Crystal record: Ta5VRhNi (Pmm2)

Ta5VRhNi was derived from V6RhNi (Pm-3; itself a constructed crystal) by replacing 83.3% of the V by Ta in an ordered pattern.

Our DFT code relaxed the cell in r2SCAN, with our DFT code's soft PAW datasets, plane waves to 500 eV, Gaussian smearing of 0.1 eV. That geometry also served for AM05 (VASP). A copy was also relaxed with the machine-learned potential PET-OMat-S.

Computing times, on virtual CPUs of a shared AMD EPYC server
Method | k-points | One run
r2SCAN (our DFT code) | 8×8×8 | 2.8 min on 1 CPU
AM05 (VASP) | 8×8×8 | not given
LAK (VASP) | 8×8×8 | not given
PET-OMat-S | n/a | under 1 s on 1 CPU
One run is the wall time to compute the 8-atom cell from scratch, at fixed geometry with those k-points, plus any analysis of its bands, orbitals and charges, which differs between methods.

The properties listed below are for a state with no moment on Ni. The density of states is a broadened average over interpolated bands, and can be 20% or more from the value at the Fermi level itself.

The crystal is orthorhombic (Pmm2). Its primitive cell in extended XYZ format, in Å:
8
Lattice="5.0642 0 0 0 5.0799 0 0 0 4.9883" pbc="T T T"
Ta 1.261 0 2.513
Ta 3.804 0 2.513
Ta 2.532 1.269 4.973
Ta 2.532 3.811 4.973
Ta 0 2.54 1.238
V 0 2.54 3.743
Ni 0 0 0.006
Rh 2.532 2.54 2.489

Property | r2SCAN | PET-OMat-S | AM05
Formation energy (eV/atom) | −0.197 | −0.176 | n/a
Volume per atom (Å³) | 16.04 | 16.26 | n/a
Bulk modulus (GPa) | 223 | 202 | n/a
Density of states within 0.4 eV of E_F (states/eV per atom) | 0.81 | n/a | 0.88
Shear modulus (GPa) | 106 | 86 | n/a
Debye temperature from elasticity (K) | 356 | 324 | n/a

It has no band gap in r2SCAN, and the states at the Fermi level are mainly Ta d and V d.

At 0 K, PBEsol in our DFT code finds no imaginary vibration at the zone centre. Its r2SCAN energy of mixing from V6RhNi and Ta6RhNi in the Pm-3 structure is +25 meV/atom.